Relaxed structures from a DFT study of these cases:
- methoxo(methyl)bis(methylcyclopentadienyl)hafnium adsorbed on a full inhibitor layer of butylphosphonic acid (bound by BuPO3H2 → PC4H10O3* + ½ H2; 5.4 per nm²) on bare W(110)
- the reaction [C4H10O3P]H* + Hf(MeCp)2Me(OMe) → [C4H10O3P]Hf(MeCp)2(OMe)* + CH4 (Hf(MeCp)2Me(OMe) = methoxo(methyl)bis(methylcyclopentadienyl)hafnium) at a full inhibitor layer of butylphosphonic acid (bound by BuPO3H2 → PC4H10O3* + ½ H2; 5.4 per nm²) on bare W(110)
- the reaction Hf(MeCp)2Me(OMe) → C14H19HfO* + H* (by C-H scission; Hf(MeCp)2Me(OMe) = methoxo(methyl)bis(methylcyclopentadienyl)hafnium) at a full inhibitor layer of butylphosphonic acid (bound by BuPO3H2 → PC4H10O3* + ½ H2; 5.4 per nm²) on bare W(110)
- the reaction Hf(MeCp)2Me(OMe) → Hf(MeCp)2(OMe)* + Me* (Hf(MeCp)2Me(OMe) = methoxo(methyl)bis(methylcyclopentadienyl)hafnium) at a full inhibitor layer of butylphosphonic acid (bound by BuPO3H2 → PC4H10O3* + ½ H2; 5.4 per nm²) on bare W(110)
- methoxo(methyl)bis(methylcyclopentadienyl)hafnium adsorbed on a full inhibitor layer of butylphosphonic acid (bound by BuPO3H2 → PC4H10O3* + ½ H2; 5.4 per nm²), less one molecule per cell, on bare W(110)
- the reaction [C4H10O3P]H* + Hf(MeCp)2Me(OMe) → [C4H10O3P]Hf(MeCp)2(OMe)* + CH4 (Hf(MeCp)2Me(OMe) = methoxo(methyl)bis(methylcyclopentadienyl)hafnium) at a full inhibitor layer of butylphosphonic acid (bound by BuPO3H2 → PC4H10O3* + ½ H2; 5.4 per nm²), less one molecule per cell, on bare W(110)
- the reaction Hf(MeCp)2Me(OMe) → C14H19HfO* + H* (by C-H scission; Hf(MeCp)2Me(OMe) = methoxo(methyl)bis(methylcyclopentadienyl)hafnium) at a full inhibitor layer of butylphosphonic acid (bound by BuPO3H2 → PC4H10O3* + ½ H2; 5.4 per nm²), less one molecule per cell, on bare W(110)
- the reaction Hf(MeCp)2Me(OMe) → Hf(MeCp)2(OMe)* + Me* (Hf(MeCp)2Me(OMe) = methoxo(methyl)bis(methylcyclopentadienyl)hafnium) at a full inhibitor layer of butylphosphonic acid (bound by BuPO3H2 → PC4H10O3* + ½ H2; 5.4 per nm²), less one molecule per cell, on bare W(110)

They can include metastable forms and reference structures, such as a clean host or a free molecule. Learned potentials proposed many of the starting structures, and made any amorphous part.

A slab (C46H100HfO25P8W84), relaxed in r2SCAN+rVV10 with the first 42 atoms held:
264
Lattice="12.9382 0 0 -5.9863 11.47 0 0 0 35" pbc="T T F"
W 3.862 0.273 6
W 11.586 0.819 6
W 6.373 1.365 6
W 1.159 1.912 6
W 8.883 2.458 6
W 3.669 3.004 6
W -1.545 3.55 6
W 6.179 4.096 6
W 0.965 4.643 6
W 8.69 5.189 6
W 3.476 5.735 6
W -1.738 6.281 6
W 5.986 6.827 6
W 0.772 7.374 6
W 8.497 7.92 6
W 3.283 8.466 6
W -1.931 9.012 6
W 5.793 9.558 6
W 0.579 10.104 6
W -4.635 10.651 6
W 3.09 11.197 6
W 0 0 8.235
W 7.724 0.546 8.235
W 2.51 1.092 8.235
W 10.235 1.639 8.235
W 5.021 2.185 8.235
W -0.193 2.731 8.235
W 7.531 3.277 8.235
W 2.317 3.823 8.235
W 10.042 4.37 8.235
W 4.828 4.916 8.235
W -0.386 5.462 8.235
W 7.338 6.008 8.235
W 2.124 6.554 8.235
W -3.09 7.101 8.235
W 4.635 7.647 8.235
W -0.579 8.193 8.235
W 7.145 8.739 8.235
W 1.931 9.285 8.235
W -3.283 9.832 8.235
W 4.441 10.378 8.235
W -0.772 10.924 8.235
W 8.485 7.907 10.448
W -1.93 9.018 10.442
W 3.859 0.28 10.467
W 11.593 0.833 10.477
W 6.379 1.369 10.48
W 1.152 1.905 10.476
W 8.904 2.471 10.472
W 3.67 3.008 10.475
W -1.551 3.524 10.462
W 6.186 4.105 10.473
W 0.967 4.64 10.47
W 8.691 5.18 10.479
W 3.48 5.741 10.47
W -1.728 6.273 10.453
W 5.978 6.822 10.473
W 0.786 7.396 10.463
W 3.278 8.459 10.467
W 5.78 9.557 10.479
W 0.573 10.101 10.459
W -4.647 10.654 10.458
W 3.09 11.201 10.484
W -0.395 5.446 12.546
W 7.702 0.55 12.608
W 2.341 3.829 12.626
W -3.055 7.133 12.611
W -3.309 9.816 12.575
W 4.437 10.361 12.611
W -0.797 10.925 12.65
W 0.006 0.002 12.679
W 2.53 1.056 12.677
W 10.242 1.643 12.727
W 5.018 2.196 12.669
W -0.183 2.713 12.703
W 7.555 3.279 12.679
W 10.057 4.373 12.705
W 4.853 4.927 12.7
W 7.386 5.994 12.7
W 2.078 6.574 12.659
W 4.604 7.628 12.69
W -0.578 8.191 12.665
W 7.117 8.713 12.658
W 1.939 9.329 12.695
O 10.039 1.375 14.844
O 7.486 3.188 14.777
O 9.96 4.736 14.836
O 5.024 5.017 14.796
O 7.697 5.987 14.784
O -3.049 7.257 14.773
O -0.451 8.128 14.783
O 7.101 8.753 14.768
O 1.859 9.262 14.818
O -3.31 9.78 14.838
O -1.036 10.904 14.83
O 6.937 11.311 14.85
O 2.71 0.805 14.869
O 5.044 2.298 14.857
O 0.043 2.687 14.851
O 2.429 3.635 14.92
O 1.661 6.728 14.871
O 4.534 7.489 14.881
H -3.078 8.806 15.035
H 3.173 3.011 15.094
H 6.274 0.163 15.275
P 9.151 5.998 15.26
P 0.991 8.101 15.283
H 4.589 9.003 15.309
P -2.479 11.063 15.312
O 7.02 0.818 15.424
P 6.453 2.308 15.441
O 4.918 9.95 15.418
P 6.509 9.971 15.445
H 0.903 5.606 15.475
P 1.034 3.422 15.694
P 4.71 6.197 15.691
H 12.294 0.917 15.901
H 10.103 3.767 15.873
H 2.634 6.18 15.91
O 0.556 4.845 16.074
P 10.311 1.63 16.291
O 3.395 5.91 16.51
O 11.761 1.182 16.708
O 10.152 3.122 16.69
H 6.678 5.642 16.801
H 6.401 7.344 16.862
H -1.655 8.976 16.946
H 1.271 1.524 17.024
C 5.912 6.381 17.015
H 5.974 3.854 17.11
C 9.147 6.002 17.056
C 0.957 8.079 17.082
C -2.42 10.976 17.104
H 8.263 0.803 17.187
C 1.427 2.585 17.222
C 6.428 2.863 17.154
H 7.679 9.01 17.238
C 7.063 9.912 17.172
H 3.11 8.1 17.289
H -5.19 10.756 17.29
H 4.446 0.088 17.375
H 2.498 2.73 17.402
H 7.48 3.009 17.424
H 8.573 5.12 17.357
H -1.824 5.181 17.446
H 8.558 6.873 17.361
H 0.695 7.058 17.376
H 0.132 8.716 17.394
H 3.612 11.163 17.385
H 2.706 0.021 17.533
C 9.31 0.742 17.479
H -1.913 6.921 17.609
C -2.259 9.556 17.65
H 2.328 9.632 17.603
H -3.231 9.056 17.685
C -2.459 5.994 17.801
C 2.239 8.556 17.762
H 4.65 1.966 17.958
H 6.1 0.994 18.183
C 5.716 2.022 18.2
H -0.429 3.187 18.165
H 5.314 9.138 18.197
C 6.052 9.939 18.313
H 5.503 10.879 18.276
C 0.62 3.046 18.437
C 5.388 6.234 18.44
H 4.744 5.352 18.514
H 4.745 7.081 18.695
H 1 4.017 18.768
C 9.53 1.271 18.899
H 9.211 2.318 18.946
H 2.71 6.146 18.941
C -1.626 9.538 19.041
H -0.714 10.151 19.028
H 10.601 1.278 19.139
H 0.256 1.091 19.197
H 7.071 5.198 19.284
C -2.732 5.825 19.296
H 7.227 6.931 19.308
C 2.264 8.247 19.257
H -1.299 8.522 19.275
H 9.633 4.899 19.434
C 6.509 6.121 19.464
H 1.06 6.446 19.456
C 0.718 2.017 19.556
C 5.869 2.594 19.604
H 5.455 3.605 19.618
H -3.385 6.638 19.639
C 2.092 6.766 19.59
H 7.728 0.402 19.691
H 1.774 1.784 19.745
H 3.221 8.604 19.656
H 7.221 8.833 19.746
C 6.758 9.82 19.66
H -5.354 10.535 19.688
H 6.936 2.7 19.832
H -0.802 5 19.813
H 1.484 8.83 19.761
H -2.958 11.016 19.922
C 8.789 0.468 19.962
H 3.178 10.91 19.966
H -0.95 6.729 20.123
C -2.559 10.022 20.141
C -1.483 5.778 20.157
H -3.405 9.341 20.248
H 4.112 1.686 20.49
H 2.371 6.555 20.627
H 5.576 0.727 20.68
C 5.189 1.749 20.669
H -1.006 2.681 20.692
H 4.986 9.391 20.838
C 5.844 10.067 20.848
H 5.458 11.089 20.832
C 0.052 2.457 20.852
C 5.998 6.155 20.897
H 5.281 5.35 21.08
H 5.487 7.097 21.111
H -2.045 10.075 21.102
H -1.723 5.576 21.204
C 8.933 1.086 21.348
H 0.521 3.36 21.25
H 8.535 2.104 21.366
H 1.189 10.205 21.496
H 9.984 1.144 21.643
H 0.118 1.679 21.616
H 6.811 6.047 21.618
H 5.335 2.172 21.665
H 0.438 7.635 21.738
H 3.055 8.525 21.846
H 6.364 9.917 21.796
H 8.407 0.511 22.114
C 0.459 9.818 22.19
C 0.061 8.465 22.315
C 3.201 8.384 22.905
C -0.267 10.571 23.142
H 2.39 6.328 23.249
H 5.804 0.164 23.305
C -0.914 8.396 23.337
C 2.827 7.232 23.649
H 4.072 10.319 23.557
H -1.402 7.497 23.687
C 3.73 9.325 23.803
C -1.123 9.697 23.854
Hf 1.282 9.035 24.415
H -2.976 10.546 24.507
H 8.073 0.328 24.66
C -2.079 10.087 24.933
C 3.19 7.439 25.005
C 3.715 8.743 25.1
C 1.633 11.066 25.336
H -2.396 9.221 25.513
H -1.636 10.81 25.619
H 6.681 0.032 25.694
H 2.228 5.754 25.913
O 0.538 8.2 25.985
H 4.044 9.22 26.011
C 3.03 6.463 26.121
H -1.236 7.169 26.19
H 2.297 10.976 26.201
H 3.95 5.892 26.268
C -0.39 7.544 26.781
H 2.795 6.971 27.057
H 0.068 6.689 27.291
H -0.787 8.221 27.546

A slab (C46H100HfO25P8W84), relaxed in r2SCAN+rVV10 with the first 42 atoms held:
264
Lattice="12.9382 0 0 -5.9863 11.47 0 0 0 35" pbc="T T F"
W 3.862 0.273 6
W 11.586 0.819 6
W 6.373 1.365 6
W 1.159 1.912 6
W 8.883 2.458 6
W 3.669 3.004 6
W -1.545 3.55 6
W 6.179 4.096 6
W 0.965 4.643 6
W 8.69 5.189 6
W 3.476 5.735 6
W -1.738 6.281 6
W 5.986 6.827 6
W 0.772 7.374 6
W 8.497 7.92 6
W 3.283 8.466 6
W -1.931 9.012 6
W 5.793 9.558 6
W 0.579 10.104 6
W -4.635 10.651 6
W 3.09 11.197 6
W 0 0 8.235
W 7.724 0.546 8.235
W 2.51 1.092 8.235
W 10.235 1.639 8.235
W 5.021 2.185 8.235
W -0.193 2.731 8.235
W 7.531 3.277 8.235
W 2.317 3.823 8.235
W 10.042 4.37 8.235
W 4.828 4.916 8.235
W -0.386 5.462 8.235
W 7.338 6.008 8.235
W 2.124 6.554 8.235
W -3.09 7.101 8.235
W 4.635 7.647 8.235
W -0.579 8.193 8.235
W 7.145 8.739 8.235
W 1.931 9.285 8.235
W -3.283 9.832 8.235
W 4.441 10.378 8.235
W -0.772 10.924 8.235
W 8.486 7.907 10.449
W -1.93 9.016 10.444
W 3.86 0.28 10.466
W 11.592 0.832 10.476
W 6.379 1.369 10.48
W 1.152 1.906 10.475
W 8.904 2.47 10.472
W 3.669 3.009 10.475
W -1.551 3.525 10.462
W 6.185 4.105 10.473
W 0.966 4.641 10.471
W 8.692 5.181 10.48
W 3.48 5.741 10.47
W -1.728 6.272 10.455
W 5.978 6.822 10.475
W 0.785 7.396 10.463
W 3.278 8.46 10.466
W 5.78 9.556 10.479
W 0.573 10.101 10.46
W -4.647 10.653 10.457
W 3.091 11.201 10.483
W 7.7 0.551 12.612
W 2.338 3.833 12.629
W -0.394 5.443 12.55
W -3.056 7.133 12.618
W -3.309 9.816 12.575
W 4.437 10.36 12.61
W -0.8 10.926 12.65
W 2.529 1.059 12.673
W 10.244 1.641 12.723
W 5.019 2.196 12.669
W -0.186 2.71 12.701
W 7.556 3.28 12.675
W 10.057 4.373 12.709
W 4.854 4.925 12.702
W 7.386 5.993 12.701
W 2.081 6.579 12.656
W 4.607 7.628 12.692
W -0.577 8.189 12.665
W 7.118 8.712 12.661
W 1.939 9.333 12.692
W -5.98 11.469 12.676
O 10.063 1.365 14.837
O 7.504 3.189 14.766
O 9.945 4.726 14.841
O 5.041 5.007 14.798
O 7.687 5.984 14.794
O -3.057 7.25 14.771
O -0.446 8.131 14.788
O 7.105 8.752 14.771
O 1.859 9.284 14.823
O -3.314 9.795 14.842
O -1.037 10.913 14.834
O 6.938 11.309 14.834
O 2.708 0.825 14.86
O 5.066 2.285 14.856
O 0.026 2.648 14.868
O 2.397 3.642 14.918
O 1.683 6.753 14.863
O 4.55 7.479 14.888
H -3.073 8.829 15.043
H 3.086 2.957 15.081
H 6.313 0.152 15.251
P 9.142 5.993 15.264
P 0.998 8.12 15.283
H 4.601 8.996 15.313
P -2.481 11.084 15.307
O 7.061 0.807 15.365
P 6.479 2.295 15.423
H 0.914 5.668 15.379
O 4.924 9.944 15.424
P 6.515 9.975 15.441
P 0.982 3.466 15.673
P 4.723 6.184 15.693
H 12.317 0.944 15.922
H 10.084 3.742 15.884
O 0.473 4.9 15.927
H 2.646 6.184 15.899
P 10.317 1.606 16.29
O 3.399 5.894 16.5
O 11.765 1.162 16.726
O 10.139 3.095 16.696
H 6.692 5.648 16.844
H 6.382 7.346 16.907
C 5.906 6.372 17.04
H -1.596 9.059 16.952
C 6.484 2.835 17.14
H 6.048 3.834 17.1
C 9.203 6.016 17.064
C 0.96 8.07 17.08
C -2.445 11.022 17.097
H 8.264 0.77 17.164
H 1.415 1.699 17.18
H 7.776 9.109 17.221
C 7.08 9.95 17.164
C 1.417 2.786 17.274
H -1.737 5.228 17.297
H -1.821 6.971 17.255
H 0.694 7.042 17.345
H 3.111 8.085 17.296
H -5.26 10.856 17.282
H 3.599 11.11 17.305
H 4.375 0.194 17.378
C 9.311 0.687 17.448
H 7.543 2.967 17.39
H 2.456 3.104 17.43
H 8.685 5.12 17.417
H 8.617 6.878 17.398
H 0.133 8.696 17.407
H 2.64 0.016 17.497
C -2.322 6.082 17.644
H -3.162 9.078 17.715
C -2.213 9.619 17.659
H 2.328 9.602 17.674
C 2.238 8.52 17.783
H 4.702 2.008 18.015
H 6.12 0.973 18.176
C 5.78 2.016 18.209
H 5.368 10.7 18.225
H 5.5 8.951 18.266
C 6.079 9.88 18.311
H -0.422 2.792 18.393
H 0.424 4.333 18.403
C 5.339 6.206 18.448
C 0.568 3.25 18.457
H 4.78 5.266 18.515
H 4.604 6.988 18.651
H 2.52 6.039 18.799
C 9.542 1.161 18.884
H 9.234 2.207 18.965
C -1.562 9.649 19.04
H -0.649 10.258 18.992
H 10.614 1.15 19.121
C -2.33 6.104 19.174
H 7.131 5.424 19.337
C 2.247 8.145 19.264
H -1.236 8.641 19.313
H 6.986 7.161 19.447
H 10.749 3.966 19.453
H 9.101 4.572 19.525
C 6.414 6.23 19.525
H -1.314 6.316 19.529
H 0.932 6.417 19.452
C 1.995 6.66 19.527
H -2.953 6.937 19.527
C 6.021 2.584 19.602
H 5.663 3.616 19.619
C 6.808 9.977 19.647
H 7.736 0.283 19.666
H 3.219 8.434 19.682
H 7.553 9.177 19.707
H -5.559 10.914 19.666
H 1.435 1.819 19.817
H 7.099 2.637 19.784
C 1.235 2.897 19.782
H 2.214 3.391 19.828
C 10.134 4.798 19.798
H 1.498 8.745 19.793
C 8.798 0.34 19.932
H 3.18 10.779 19.916
H -2.897 11.161 19.851
C -2.485 10.186 20.123
H -3.325 9.506 20.279
H 2.331 6.367 20.524
H 4.258 1.77 20.566
H 5.686 0.752 20.726
C 5.342 1.79 20.707
H 5.276 9.011 20.838
H 10.184 4.832 20.889
C 5.837 6.093 20.928
C 5.889 9.915 20.857
H 5.214 10.772 20.879
H -0.556 2.77 21.001
C 0.397 3.305 20.986
H 0.169 4.374 20.955
H 5.306 5.145 21.049
H 5.118 6.886 21.144
H -1.965 10.298 21.074
C 8.956 0.939 21.325
H 8.524 1.942 21.369
H 0.203 7.584 21.372
H 10.012 1.033 21.593
H 1.239 10.056 21.625
H 5.542 2.224 21.689
H 6.616 6.136 21.693
H 6.454 9.91 21.791
H 0.914 3.097 21.925
H 2.979 8.167 21.936
H 8.474 0.336 22.097
C -0.137 8.351 22.051
C 0.407 9.655 22.184
H -2.928 7.084 22.371
H 1.723 5.89 22.673
H -1.555 6.1 22.867
C 2.917 7.768 22.937
C -1.216 8.218 22.955
C -2.1 7.021 23.083
C -0.333 10.33 23.179
C 2.235 6.582 23.328
H -0.158 11.336 23.524
C -1.325 9.444 23.659
H -2.528 6.938 24.082
C 3.446 8.36 24.098
H 3.987 9.291 24.148
Hf 0.922 8.463 24.316
H -2.038 9.657 24.443
C 2.396 6.412 24.726
H 2.086 11.06 24.853
H 1.026 4.798 25.061
C 3.115 7.527 25.2
C 1.542 10.315 25.444
C 1.882 5.274 25.542
H 2.657 4.515 25.673
O -0.048 7.643 25.773
H 0.656 10.814 25.85
H 3.354 7.723 26.235
H -2.048 7.978 26.181
H 2.182 10.047 26.291
H 1.567 5.612 26.529
H -1.46 6.327 26.473
C -1.188 7.388 26.525
H -1.01 7.639 27.576

A slab (C32H80O24P8W84), relaxed in r2SCAN+rVV10 with the first 42 atoms held:
228
Lattice="12.9382 0 0 -5.9863 11.47 0 0 0 30" pbc="T T F"
W 3.862 0.273 6
W 11.586 0.819 6
W 6.373 1.365 6
W 1.159 1.912 6
W 8.883 2.458 6
W 3.669 3.004 6
W -1.545 3.55 6
W 6.179 4.096 6
W 0.965 4.643 6
W 8.69 5.189 6
W 3.476 5.735 6
W -1.738 6.281 6
W 5.986 6.827 6
W 0.772 7.374 6
W 8.497 7.92 6
W 3.283 8.466 6
W -1.931 9.012 6
W 5.793 9.558 6
W 0.579 10.104 6
W -4.635 10.651 6
W 3.09 11.197 6
W 0 0 8.235
W 7.724 0.546 8.235
W 2.51 1.092 8.235
W 10.235 1.639 8.235
W 5.021 2.185 8.235
W -0.193 2.731 8.235
W 7.531 3.277 8.235
W 2.317 3.823 8.235
W 10.042 4.37 8.235
W 4.828 4.916 8.235
W -0.386 5.462 8.235
W 7.338 6.008 8.235
W 2.124 6.554 8.235
W -3.09 7.101 8.235
W 4.635 7.647 8.235
W -0.579 8.193 8.235
W 7.145 8.739 8.235
W 1.931 9.285 8.235
W -3.283 9.832 8.235
W 4.441 10.378 8.235
W -0.772 10.924 8.235
W 8.486 7.907 10.449
W -1.929 9.016 10.444
W 3.86 0.28 10.467
W 11.592 0.833 10.474
W 6.379 1.369 10.48
W 1.153 1.906 10.474
W 8.903 2.47 10.471
W 3.669 3.009 10.475
W -1.551 3.525 10.462
W 6.185 4.106 10.473
W 0.966 4.641 10.471
W 8.692 5.181 10.48
W 3.48 5.742 10.47
W -1.727 6.273 10.455
W 5.977 6.822 10.474
W 0.785 7.397 10.465
W 3.277 8.46 10.467
W 5.78 9.556 10.478
W 0.574 10.101 10.461
W -4.646 10.653 10.457
W 3.09 11.2 10.483
W -0.395 5.444 12.55
W 7.7 0.551 12.613
W 2.338 3.831 12.627
W -3.056 7.133 12.618
W -3.308 9.817 12.576
W 4.437 10.361 12.607
W 0.008 -0.001 12.673
W 2.53 1.06 12.674
W 10.244 1.641 12.721
W 5.019 2.198 12.669
W -0.184 2.71 12.699
W 7.556 3.28 12.672
W 10.057 4.373 12.707
W 4.852 4.927 12.703
W 7.384 5.994 12.701
W 2.08 6.578 12.656
W 4.605 7.63 12.693
W -0.576 8.19 12.671
W 7.119 8.71 12.657
W 1.94 9.332 12.698
W -0.798 10.924 12.65
O 10.068 1.368 14.83
O 7.503 3.19 14.763
O 9.942 4.725 14.838
O 5.033 5.013 14.801
O 7.683 5.982 14.792
O -3.059 7.248 14.771
O -0.439 8.13 14.796
O 7.106 8.749 14.765
O 1.866 9.275 14.834
O -3.312 9.794 14.848
O -1.035 10.913 14.835
O 6.939 11.308 14.826
O 2.709 0.821 14.866
O 5.063 2.292 14.857
O 0.031 2.647 14.862
O 2.4 3.646 14.914
O 1.684 6.744 14.861
O 4.543 7.485 14.886
H -3.071 8.827 15.045
H 3.101 2.977 15.085
H 6.305 0.155 15.251
P 9.138 5.991 15.262
P 1.005 8.111 15.296
H 4.604 8.995 15.317
P -2.478 11.083 15.313
O 7.055 0.81 15.366
P 6.477 2.3 15.423
H 0.911 5.662 15.381
O 4.931 9.942 15.433
P 6.521 9.973 15.437
P 0.985 3.463 15.671
P 4.715 6.192 15.696
H 12.321 0.944 15.912
H 10.086 3.741 15.882
O 0.472 4.894 15.931
H 2.64 6.181 15.904
P 10.322 1.605 16.283
O 3.394 5.903 16.508
O 11.77 1.162 16.717
O 10.143 3.093 16.693
H 6.684 5.665 16.856
H 6.372 7.363 16.902
H -1.618 9.042 16.935
C 5.898 6.389 17.042
H 8.27 0.76 17.141
C 6.488 2.844 17.139
H 6.061 3.848 17.096
C 9.196 6.01 17.061
C 0.958 8.039 17.096
C -2.427 11.019 17.105
H 1.42 1.683 17.153
H 7.796 9.109 17.205
C 7.106 9.956 17.15
H -5.224 10.858 17.249
C 1.422 2.769 17.264
H -1.747 5.214 17.3
H -1.824 6.956 17.255
H 0.718 7 17.342
H 3.608 11.104 17.287
H 4.403 0.181 17.377
C 9.315 0.679 17.432
H 7.549 2.968 17.386
H 2.461 3.085 17.425
H 8.674 5.116 17.411
H 8.613 6.874 17.395
H 3.093 8.06 17.404
H 0.105 8.635 17.412
H 2.669 0.024 17.518
C -2.33 6.07 17.644
H -3.16 9.086 17.745
C -2.204 9.612 17.661
H 2.301 9.593 17.693
C 2.203 8.516 17.839
H 4.702 2.029 18.018
H 6.117 0.991 18.185
C 5.78 2.035 18.212
H 5.41 10.726 18.221
H 5.543 8.979 18.297
C 6.123 9.908 18.313
H -0.433 2.793 18.354
H 0.465 4.301 18.445
C 5.322 6.235 18.447
C 0.57 3.212 18.452
H 4.773 5.29 18.521
H 4.576 7.011 18.637
C 9.529 1.142 18.875
H -0.59 10.218 18.945
H 9.203 2.182 18.969
C -1.506 9.616 19.02
H 10.598 1.144 19.124
H 2.524 6.076 19.053
C -2.346 6.095 19.172
C 2.155 8.2 19.337
H -1.182 8.6 19.261
H 7.117 5.485 19.362
H 6.951 7.222 19.447
H 10.719 3.957 19.462
H 9.073 4.572 19.516
H -1.331 6.298 19.533
C 6.389 6.286 19.532
H 0.859 6.456 19.474
H -2.966 6.932 19.52
H 7.731 0.204 19.589
C 6.026 2.609 19.602
H 5.675 3.644 19.616
C 6.875 10.035 19.632
H -5.481 10.964 19.613
H 1.397 1.693 19.735
C 1.898 6.73 19.663
H 7.61 9.226 19.705
H 7.106 2.655 19.781
C 1.204 2.773 19.767
C 10.105 4.794 19.798
H 3.111 8.505 19.779
H 1.392 8.82 19.821
H 3.191 10.73 19.847
C 8.784 0.28 19.885
H 2.183 3.257 19.867
H -2.758 11.145 19.932
C -2.38 10.142 20.148
H -3.242 9.49 20.299
H 4.262 1.799 20.564
H 5.697 0.787 20.733
C 5.346 1.822 20.71
H 2.101 6.52 20.715
H 5.304 10.886 20.849
H -0.614 2.569 20.929
H 10.147 4.833 20.889
C 5.797 6.161 20.929
H 5.354 9.125 20.878
C 5.973 10.025 20.855
C 0.338 3.103 20.974
H 0.113 4.173 21.008
H 5.284 5.204 21.056
H 5.06 6.946 21.114
H -1.833 10.194 21.09
C 8.882 0.825 21.304
H 8.436 1.82 21.375
H 9.925 0.919 21.619
H 5.54 2.261 21.69
H 6.566 6.232 21.702
H 6.551 10.057 21.781
H 0.832 2.832 21.909
H 8.376 0.177 22.022
